Relaxed structures: Fm-3m Ag(111) on P63mc Ru7B3(0001)

7 cells of Ag(111) on 1 of Ru7B3(0001), with [12-3] along [11-20]; the film is strained by −2.4% and −2.4% in the plane and +2.1% along its normal. The learned potential PET-MAD placed the film on the substrate, for up to three pairs of terminations. DFT then relaxed up to 6 Å on each side of the interface, with the rest of the substrate held and the rest of the film rigid, and the same atoms of each slab alone.

The interface (Ag35B15Ru35), relaxed in r2SCAN+rVV10:
85
Lattice="7.4536 0 0 -3.7268 6.455 0 0 0 35.84" pbc="T T F"
B 2.046 1.179 6.912
B 5.413 1.178 6.913
B 3.731 4.094 6.914
Ru 0.003 1.609 7.136
Ru -2.332 5.648 7.137
Ru 2.337 5.647 7.138
Ru 3.727 0.47 7.765
Ru 2.274 2.991 7.765
Ru 5.185 2.991 7.762
Ru 0.003 4.304 7.833
B 0.001 2.462 9.002
B -1.594 5.22 9.003
B 1.595 5.223 9.003
Ru 1.399 0.806 9.295
Ru 6.054 0.808 9.294
Ru 3.728 4.838 9.296
Ru 3.724 2.15 10.098
Ru -1.411 3.486 10.194
Ru 1.411 3.488 10.194
Ru -0.001 5.93 10.194
B 2.124 1.225 11.271
B 5.33 1.225 11.27
B 3.726 4.003 11.271
Ru 0 1.571 11.7
Ru -2.366 5.67 11.7
Ru 2.366 5.67 11.7
Ru 2.347 2.948 12.549
Ru -0.004 4.305 12.458
Ru 3.726 0.557 12.552
Ru 5.106 2.946 12.553
B -0.004 2.45 13.602
B -1.605 5.233 13.604
B 1.606 5.228 13.601
Ru 1.374 0.794 14.019
Ru 6.072 0.794 14.021
Ru 3.729 4.867 14.019
Ru 3.729 2.15 14.857
Ru -1.361 3.521 14.905
Ru 1.359 3.516 14.903
Ru 0.003 5.871 14.905
B 2.095 1.221 16.029
B 5.347 1.196 16.04
B 3.742 4.027 16.03
Ru -0.001 1.575 16.265
Ru -2.366 5.671 16.273
Ru 2.367 5.663 16.269
Ru 0.003 4.301 16.991
Ru 3.709 0.556 17.166
Ru 5.114 2.933 17.165
Ru 2.36 2.957 17.16
Ag 5.872 0.344 18.949
Ag 1.109 1.181 18.94
Ag 4.216 4.89 18.957
Ag 3.732 2.139 19.513
Ag -0.964 3.016 19.451
Ag 1.595 4.086 19.454
Ag -0.61 5.769 19.455
Ag -3.713 6.444 21.427
Ag 2.638 0.901 21.759
Ag 5.362 1.804 21.757
Ag 0.568 2.74 21.759
Ag 3.219 3.714 21.756
Ag -1.606 4.585 21.763
Ag 1.079 5.548 21.763
Ag 4.277 0.615 24.131
Ag -0.514 1.537 24.131
Ag 2.148 2.46 24.131
Ag 4.81 3.382 24.131
Ag 0.018 4.304 24.131
Ag 2.68 5.226 24.131
Ag -2.111 6.148 24.131
Ag 5.876 0.303 26.528
Ag 1.085 1.225 26.528
Ag 3.747 2.147 26.528
Ag -1.045 3.069 26.528
Ag 1.617 3.992 26.528
Ag 4.279 4.914 26.528
Ag -0.513 5.836 26.528
Ag 2.682 0.92 28.939
Ag 5.344 1.843 28.939
Ag 0.552 2.765 28.939
Ag 3.214 3.687 28.939
Ag -1.577 4.609 28.939
Ag 1.085 5.531 28.939
Ag -3.707 6.453 28.939

The strained slab of Fm-3m Ag(111) alone (Ag35), relaxed in r2SCAN+rVV10:
35
Lattice="7.4536 0 0 -3.7268 6.455 0 0 0 23.04" pbc="T T F"
Ag 5.869 0.289 6.711
Ag 1.078 1.213 6.712
Ag 3.74 2.133 6.709
Ag -1.053 3.056 6.71
Ag 1.61 3.978 6.712
Ag 4.271 4.9 6.712
Ag -0.519 5.822 6.711
Ag 2.676 0.901 9.129
Ag 5.339 1.823 9.129
Ag 0.547 2.745 9.13
Ag 3.208 3.667 9.13
Ag -1.583 4.589 9.13
Ag 1.079 5.512 9.129
Ag -3.712 6.433 9.13
Ag 4.277 0.594 11.523
Ag -0.515 1.516 11.523
Ag 2.147 2.438 11.523
Ag 4.809 3.36 11.523
Ag 0.018 4.283 11.523
Ag 2.68 5.205 11.523
Ag -2.112 6.127 11.523
Ag 5.876 0.282 13.919
Ag 1.084 1.204 13.919
Ag 3.746 2.126 13.919
Ag -1.046 3.048 13.919
Ag 1.617 3.97 13.919
Ag 4.279 4.892 13.919
Ag -0.513 5.814 13.919
Ag 2.681 0.899 16.331
Ag 5.343 1.821 16.331
Ag 0.552 2.743 16.331
Ag 3.214 3.665 16.331
Ag -1.578 4.588 16.331
Ag 1.084 5.51 16.331
Ag -3.707 6.432 16.331

The interface (Ag35B15Ru35), relaxed in r2SCAN+rVV10:
85
Lattice="7.4536 0 0 -3.7268 6.455 0 0 0 35.84" pbc="T T F"
Ru 3.722 2.145 6.905
Ru -1.298 3.55 6.977
Ru 1.302 3.549 6.978
Ru 0.004 5.793 6.978
B 2.018 1.162 7.558
B 5.436 1.162 7.551
B 3.728 4.12 7.554
Ru 0 1.593 8.231
Ru -2.344 5.653 8.232
Ru 2.346 5.654 8.233
Ru 3.727 0.63 9.118
Ru 2.413 2.906 9.119
Ru 5.037 2.905 9.117
Ru -0.006 4.303 9.136
B 0.001 2.413 10.183
B -1.639 5.246 10.189
B 1.634 5.247 10.184
Ru 1.386 0.799 10.604
Ru 6.066 0.799 10.604
Ru 3.726 4.852 10.604
Ru 3.725 2.151 11.433
Ru -1.373 3.508 11.443
Ru 1.368 3.511 11.445
Ru -0.002 5.885 11.446
B 2.127 1.234 12.581
B 5.319 1.223 12.579
B 3.731 3.996 12.581
Ru -0.004 1.615 12.914
Ru -2.323 5.648 12.913
Ru 2.326 5.642 12.913
Ru 3.726 0.474 13.795
Ru 2.274 2.991 13.795
Ru 5.176 2.987 13.789
Ru -0.002 4.304 13.8
B -0.018 2.5 14.985
B -1.548 5.234 14.985
B 1.574 5.19 14.989
Ru 1.375 0.817 15.095
Ru 6.057 0.785 15.089
Ru 3.748 4.858 15.087
Ru 3.727 2.156 16.069
Ru -1.535 3.478 16.243
Ru 1.493 3.395 16.258
Ru 0.05 6.057 16.265
B 5.282 1.184 17.113
B 2.107 1.29 17.115
B 3.79 3.988 17.11
Ru -0.062 1.592 17.208
Ru 2.397 5.62 17.211
Ru -2.326 5.715 17.217
Ag 3.668 2.207 18.976
Ag -1.185 3.256 19.174
Ag 1.462 3.919 19.205
Ag -0.43 5.889 19.24
Ag 5.848 0.523 19.507
Ag 1.14 1.155 19.538
Ag 4.046 4.921 19.533
Ag 5.257 1.962 21.749
Ag 0.457 2.819 21.712
Ag -1.636 4.69 21.711
Ag 1.039 5.573 21.718
Ag 2.677 0.966 21.773
Ag 3.103 3.699 21.769
Ag 7.404 0.059 21.863
Ag 4.216 0.685 24.163
Ag -0.576 1.607 24.163
Ag 2.086 2.529 24.163
Ag 4.748 3.451 24.163
Ag -0.043 4.373 24.163
Ag 2.619 5.295 24.163
Ag -2.173 6.218 24.163
Ag 5.815 0.372 26.56
Ag 1.023 1.295 26.56
Ag 3.685 2.217 26.56
Ag -1.107 3.139 26.56
Ag 1.555 4.061 26.56
Ag 4.217 4.983 26.56
Ag -0.574 5.905 26.56
Ag 7.412 0.068 28.971
Ag 2.62 0.99 28.971
Ag 5.282 1.912 28.971
Ag 0.491 2.834 28.971
Ag 3.153 3.756 28.971
Ag -1.639 4.678 28.971
Ag 1.023 5.601 28.971
